Relaxed structures: Pmc21 ScAlN2(100) [wurtzite (11-20)] on P63/mmc K3As(0001)

2 cells of ScAlN2(100) on 2 of K3As(0001), with [010] along [11-20]; the film is strained by +1.0% and −2.7% in the plane and +1.1% along its normal. The learned potential PET-MAD placed the film on the substrate, for up to three pairs of terminations. DFT then relaxed up to 6 Å on each side of the interface, with the rest of the substrate held and the rest of the film rigid, and the same atoms of each slab alone.

The interface (24 Al, 10 As, 30 K, 48 N and 24 Sc atoms), relaxed in r2SCAN+rVV10:
136
Lattice="5.7547 0 0 0 9.9675 0 0 0 60.48" pbc="T T F"
K 0.006 3.327 7.829
K 2.884 8.311 7.829
K 0.006 0.001 9.586
As 2.871 1.655 9.581
K 2.884 4.985 9.586
As 5.748 6.639 9.581
K 5.753 3.322 11.327
K 2.876 8.306 11.327
K 2.877 1.661 13.011
K 0 6.645 13.011
K 0 0 14.72
As 0 3.322 14.72
K 2.877 4.984 14.72
As 2.877 8.306 14.72
K 2.877 1.661 16.429
K 0 6.645 16.429
K 0 3.322 18.096
K 2.877 8.306 18.096
K 0 0 19.805
As 2.877 1.661 19.805
K 2.877 4.984 19.805
As 0 6.645 19.805
K 0 3.322 21.514
K 2.877 8.306 21.514
K 2.877 1.661 23.181
K 0 6.645 23.181
K 0 0 24.89
As 0 3.322 24.89
K 2.877 4.984 24.89
As 2.877 8.306 24.89
K 2.877 1.661 26.599
K 0 6.645 26.599
K 5.689 2.815 28.344
K 2.813 8.636 28.376
K 2.886 5.005 29.455
As 2.73 1.728 29.94
As 5.674 6.824 30.048
K 5.531 0.126 31.137
K 2.695 7.823 31.611
K 0.223 3.989 31.661
N 4.799 9.329 34.038
N 4.881 4.294 34.148
N 3.148 6.782 34.083
N 3.074 1.889 34.19
Al 4.796 7.528 34.235
Al 3.216 0.127 34.408
Al 3.258 5.026 34.413
Al 4.689 2.555 34.521
Sc 2.038 2.412 35.825
Sc 0.128 4.965 35.788
N 0.038 7.102 35.808
Sc 2.133 7.391 35.75
Sc 0.101 9.81 35.75
N 0.001 1.978 35.903
N 2.178 4.56 35.864
N 2.181 9.522 35.852
Al 3.057 0.012 37.524
N 3.135 1.889 37.488
Al 4.893 2.491 37.538
N 4.824 4.378 37.463
Al 3.065 4.999 37.531
N 3.147 6.871 37.472
Al 4.9 7.494 37.512
N 4.811 9.361 37.473
N 0.034 2.072 39.172
Sc 2.122 2.417 39.173
N 2.164 4.583 39.172
Sc 0.077 4.905 39.172
N 0.034 7.056 39.172
Sc 2.122 7.401 39.173
N 2.164 9.567 39.172
Sc 0.077 9.889 39.172
Al 3.05 0.008 40.851
N 3.154 1.885 40.851
Al 4.912 2.491 40.851
N 4.801 4.359 40.851
Al 3.05 4.992 40.851
N 3.154 6.869 40.851
Al 4.912 7.475 40.851
N 4.802 9.343 40.851
N 0.034 2.072 42.53
Sc 2.122 2.417 42.532
N 2.164 4.583 42.531
Sc 0.077 4.905 42.53
N 0.034 7.056 42.53
Sc 2.122 7.401 42.532
N 2.164 9.567 42.531
Sc 0.077 9.889 42.53
Al 3.05 0.008 44.209
N 3.154 1.885 44.209
Al 4.912 2.491 44.209
N 4.801 4.359 44.209
Al 3.05 4.992 44.209
N 3.154 6.869 44.209
Al 4.912 7.475 44.209
N 4.802 9.343 44.209
N 0.034 2.072 45.888
Sc 2.122 2.417 45.89
N 2.164 4.583 45.889
Sc 0.077 4.905 45.889
N 0.034 7.056 45.888
Sc 2.122 7.401 45.89
N 2.164 9.567 45.889
Sc 0.077 9.889 45.889
Al 3.05 0.008 47.568
N 3.154 1.885 47.568
Al 4.912 2.491 47.568
N 4.801 4.359 47.568
Al 3.05 4.992 47.568
N 3.154 6.869 47.568
Al 4.912 7.475 47.568
N 4.802 9.343 47.568
N 0.038 2.069 49.222
N 2.17 4.566 49.224
Sc 0.081 4.895 49.245
N 0.038 7.053 49.222
N 2.17 9.549 49.224
Sc 0.081 9.879 49.245
Sc 2.126 2.406 49.251
Sc 2.126 7.389 49.251
Al 4.942 2.457 50.92
Al 3.022 4.95 50.922
Al 4.942 7.441 50.92
Al 3.022 9.934 50.922
N 3.157 1.859 50.964
N 4.808 4.35 50.96
N 3.157 6.843 50.964
N 4.808 9.333 50.96
N 0.135 1.99 52.486
N 2.078 4.481 52.489
N 0.135 6.974 52.486
N 2.078 9.464 52.489
Sc 2.11 2.382 52.623
Sc 0.102 4.873 52.617
Sc 2.11 7.366 52.623
Sc 0.102 9.857 52.617

The strained slab of Pmc21 ScAlN2(100) [wurtzite (11-20)] alone (24 Al, 48 N and 24 Sc atoms), relaxed in r2SCAN+rVV10:
96
Lattice="5.7547 0 0 0 9.9675 0 0 0 32" pbc="T T F"
N 3.069 1.845 6.754
N 4.81 4.337 6.755
N 3.069 6.829 6.754
N 4.81 9.32 6.755
Al 3.209 0.091 7.037
Al 4.67 2.583 7.038
Al 3.209 5.075 7.037
Al 4.67 7.567 7.038
Sc 2.042 2.416 8.398
Sc 0.082 4.908 8.399
Sc 2.042 7.4 8.398
Sc 0.082 9.891 8.399
N 5.732 2.062 8.485
N 2.147 4.555 8.485
N 5.732 7.046 8.485
N 2.147 9.539 8.485
Al 3.023 0.024 10.145
N 3.098 1.9 10.107
Al 4.855 2.513 10.145
N 4.779 4.389 10.106
Al 3.023 5.008 10.145
N 3.098 6.884 10.107
Al 4.855 7.496 10.145
N 4.779 9.373 10.106
N 5.75 2.084 11.796
Sc 2.083 2.428 11.797
N 2.125 4.595 11.796
Sc 0.039 4.916 11.796
N 5.75 7.068 11.796
Sc 2.083 7.412 11.797
N 2.125 9.578 11.796
Sc 0.039 9.9 11.796
Al 3.011 0.019 13.475
N 3.116 1.897 13.475
Al 4.873 2.503 13.475
N 4.763 4.37 13.475
Al 3.011 5.003 13.475
N 3.116 6.88 13.475
Al 4.873 7.487 13.475
N 4.763 9.354 13.475
N 5.75 2.084 15.154
Sc 2.083 2.428 15.155
N 2.125 4.595 15.154
Sc 0.039 4.916 15.154
N 5.75 7.068 15.154
Sc 2.083 7.412 15.155
N 2.125 9.578 15.154
Sc 0.039 9.9 15.154
Al 3.011 0.019 16.833
N 3.116 1.897 16.833
Al 4.873 2.503 16.833
N 4.763 4.37 16.833
Al 3.011 5.003 16.833
N 3.116 6.88 16.833
Al 4.873 7.487 16.833
N 4.763 9.354 16.833
N 5.75 2.084 18.512
Sc 2.083 2.428 18.513
N 2.125 4.595 18.512
Sc 0.039 4.916 18.512
N 5.75 7.068 18.512
Sc 2.083 7.412 18.513
N 2.125 9.578 18.512
Sc 0.039 9.9 18.512
Al 3.011 0.019 20.191
N 3.116 1.897 20.191
Al 4.873 2.503 20.191
N 4.763 4.37 20.191
Al 3.011 5.003 20.191
N 3.116 6.88 20.191
Al 4.873 7.487 20.191
N 4.763 9.354 20.191
N 0 2.08 21.845
N 2.131 4.577 21.847
N 0 7.064 21.845
N 2.131 9.561 21.847
Sc 2.088 2.417 21.875
Sc 0.043 4.907 21.869
Sc 2.088 7.401 21.875
Sc 0.043 9.891 21.869
Al 4.904 2.468 23.544
Al 2.984 4.962 23.546
Al 4.904 7.452 23.544
Al 2.984 9.945 23.546
N 3.118 1.871 23.587
N 4.769 4.361 23.584
N 3.118 6.854 23.587
N 4.769 9.345 23.584
N 0.096 2.001 25.11
N 2.039 4.492 25.113
N 0.096 6.985 25.11
N 2.039 9.476 25.113
Sc 2.071 2.394 25.246
Sc 0.064 4.884 25.241
Sc 2.071 7.378 25.246
Sc 0.064 9.868 25.241

The interface (24 Al, 10 As, 30 K, 48 N and 24 Sc atoms), relaxed in r2SCAN+rVV10:
136
Lattice="5.7547 0 0 0 9.9675 0 0 0 57.6" pbc="T T F"
K 0.006 3.327 6.766
K 2.884 8.311 6.766
K 0.006 0.001 8.524
As 2.871 1.655 8.518
K 2.884 4.985 8.524
As 5.748 6.639 8.518
K 5.753 3.322 10.264
K 2.876 8.306 10.264
K 2.877 1.661 11.948
K 0 6.645 11.948
K 0 0 13.657
As 0 3.322 13.657
K 2.877 4.984 13.657
As 2.877 8.306 13.657
K 2.877 1.661 15.366
K 0 6.645 15.366
K 0 3.322 17.033
K 2.877 8.306 17.033
K 0 0 18.742
As 2.877 1.661 18.742
K 2.877 4.984 18.742
As 0 6.645 18.742
K 0 3.322 20.451
K 2.877 8.306 20.451
K 2.877 1.661 22.118
K 0 6.645 22.118
K 0 0 23.827
As 0 3.322 23.827
K 2.877 4.984 23.827
As 2.877 8.306 23.827
K 2.877 1.661 25.536
K 0 6.645 25.536
K 0 3.652 27.171
K 2.915 7.7 27.213
K 5.665 0.006 27.999
As 3.054 1.896 28.743
As 0.056 6.697 28.964
K 2.958 5.026 29.608
K 2.372 9.154 30.108
K 0.297 2.74 30.216
Sc 3.442 2.363 32.317
Sc 5.453 5.185 32.37
N 3.489 4.57 32.451
Sc 3.272 7.248 32.496
N 3.269 9.319 32.545
Sc 5.28 9.585 32.536
N 5.323 1.739 32.555
N 5.257 7.146 32.783
N 0.685 4.306 33.937
N 2.356 1.859 33.984
Al 0.553 2.415 34.018
Al 2.475 4.88 34.082
N 2.279 6.758 34.144
Al 2.441 9.934 34.112
N 0.685 9.317 34.193
Al 0.559 7.453 34.292
Sc 3.363 2.36 35.736
Sc 5.439 4.782 35.735
N 5.478 2.108 35.778
N 3.335 4.491 35.776
Sc 3.406 7.351 35.776
N 3.347 9.532 35.787
Sc 5.416 9.935 35.822
N 5.455 6.945 35.888
N 2.366 1.84 37.457
Al 0.614 2.473 37.457
N 0.719 4.35 37.457
Al 2.476 4.956 37.457
N 2.366 6.824 37.457
Al 0.614 7.456 37.457
N 0.719 9.334 37.457
Al 2.476 9.94 37.457
N 5.483 2.064 39.137
Sc 3.397 2.386 39.136
N 3.353 4.537 39.136
Sc 5.441 4.881 39.138
N 5.483 7.048 39.137
Sc 3.397 7.37 39.136
N 3.353 9.521 39.136
Sc 5.441 9.865 39.138
N 2.366 1.84 40.816
Al 0.614 2.473 40.816
N 0.719 4.35 40.816
Al 2.476 4.956 40.816
N 2.366 6.824 40.816
Al 0.614 7.456 40.816
N 0.719 9.334 40.816
Al 2.476 9.94 40.816
N 5.483 2.064 42.495
Sc 3.397 2.386 42.495
N 3.353 4.537 42.495
Sc 5.441 4.881 42.496
N 5.483 7.048 42.495
Sc 3.397 7.37 42.495
N 3.353 9.521 42.495
Sc 5.441 9.865 42.496
N 2.366 1.84 44.174
Al 0.614 2.473 44.174
N 0.719 4.35 44.174
Al 2.476 4.956 44.174
N 2.366 6.824 44.174
Al 0.614 7.456 44.174
N 0.719 9.334 44.174
Al 2.476 9.94 44.174
N 5.483 2.064 45.853
Sc 3.397 2.386 45.853
N 3.353 4.537 45.853
Sc 5.441 4.881 45.854
N 5.483 7.048 45.853
Sc 3.397 7.37 45.853
N 3.353 9.521 45.853
Sc 5.441 9.865 45.854
N 2.379 1.849 47.548
Al 0.623 2.47 47.498
N 0.703 4.344 47.549
Al 2.46 4.958 47.498
N 2.379 6.833 47.548
Al 0.623 7.453 47.498
N 0.703 9.327 47.549
Al 2.46 9.942 47.498
N 5.505 2.024 49.164
Sc 3.438 2.378 49.247
N 3.335 4.515 49.163
N 5.505 7.008 49.164
Sc 3.438 7.362 49.247
N 3.335 9.499 49.163
Sc 5.404 4.871 49.25
Sc 5.404 9.854 49.25
Al 2.267 0.052 50.59
Al 0.823 2.543 50.589
Al 2.267 5.036 50.59
Al 0.823 7.527 50.589
N 2.419 1.802 50.895
N 0.671 4.293 50.895
N 2.419 6.785 50.895
N 0.671 9.277 50.895

The strained slab of Pmc21 ScAlN2(100) [wurtzite (11-20)] alone (24 Al, 48 N and 24 Sc atoms), relaxed in r2SCAN+rVV10:
96
Lattice="5.7547 0 0 0 9.9675 0 0 0 32" pbc="T T F"
Sc 3.426 2.352 6.773
Sc 5.444 4.845 6.77
Sc 3.425 7.337 6.773
Sc 5.445 9.828 6.771
N 5.398 1.944 6.905
N 3.473 4.436 6.907
N 5.397 6.929 6.905
N 3.472 9.421 6.907
N 2.381 1.826 8.421
N 0.732 4.319 8.418
N 2.381 6.81 8.42
N 0.733 9.302 8.419
Al 0.603 2.432 8.464
Al 2.511 4.923 8.465
Al 0.603 7.416 8.464
Al 2.51 9.907 8.465
Sc 3.413 2.366 10.125
Sc 5.453 4.861 10.121
Sc 3.413 7.349 10.125
Sc 5.453 9.845 10.121
N 5.499 2.031 10.153
N 3.368 4.519 10.154
N 5.499 7.015 10.153
N 3.368 9.502 10.154
N 2.377 1.834 11.809
Al 0.625 2.467 11.809
N 0.73 4.344 11.809
Al 2.487 4.95 11.809
N 2.377 6.818 11.809
Al 0.625 7.451 11.809
N 0.73 9.328 11.809
Al 2.487 9.934 11.809
N 5.494 2.058 13.488
Sc 3.408 2.38 13.488
N 3.364 4.532 13.488
Sc 5.452 4.876 13.489
N 5.494 7.042 13.488
Sc 3.408 7.364 13.488
N 3.364 9.515 13.488
Sc 5.452 9.86 13.489
N 2.377 1.834 15.167
Al 0.625 2.467 15.167
N 0.73 4.344 15.167
Al 2.487 4.95 15.167
N 2.377 6.818 15.167
Al 0.625 7.451 15.167
N 0.73 9.328 15.167
Al 2.487 9.934 15.167
N 5.494 2.058 16.846
Sc 3.408 2.38 16.846
N 3.364 4.532 16.846
Sc 5.452 4.876 16.847
N 5.494 7.042 16.846
Sc 3.408 7.364 16.846
N 3.364 9.515 16.846
Sc 5.452 9.86 16.847
N 2.377 1.834 18.525
Al 0.625 2.467 18.525
N 0.73 4.344 18.525
Al 2.487 4.95 18.525
N 2.377 6.818 18.525
Al 0.625 7.451 18.525
N 0.73 9.328 18.525
Al 2.487 9.934 18.525
N 5.494 2.058 20.205
Sc 3.408 2.38 20.204
N 3.364 4.532 20.204
Sc 5.452 4.876 20.206
N 5.494 7.042 20.205
Sc 3.408 7.364 20.204
N 3.364 9.515 20.204
Sc 5.452 9.86 20.206
Al 0.634 2.464 21.849
Al 2.471 4.952 21.849
Al 0.634 7.448 21.849
Al 2.471 9.936 21.849
N 2.39 1.843 21.899
N 0.714 4.338 21.9
N 2.39 6.827 21.899
N 0.714 9.322 21.9
N 5.516 2.019 23.516
N 3.346 4.51 23.515
N 5.516 7.003 23.516
N 3.346 9.493 23.515
Sc 3.449 2.373 23.599
Sc 5.415 4.865 23.602
Sc 3.449 7.356 23.599
Sc 5.415 9.849 23.602
Al 2.277 0.046 24.942
Al 0.834 2.538 24.941
Al 2.277 5.03 24.942
Al 0.834 7.521 24.941
N 2.43 1.796 25.246
N 0.682 4.287 25.247
N 2.43 6.78 25.246
N 0.682 9.271 25.247
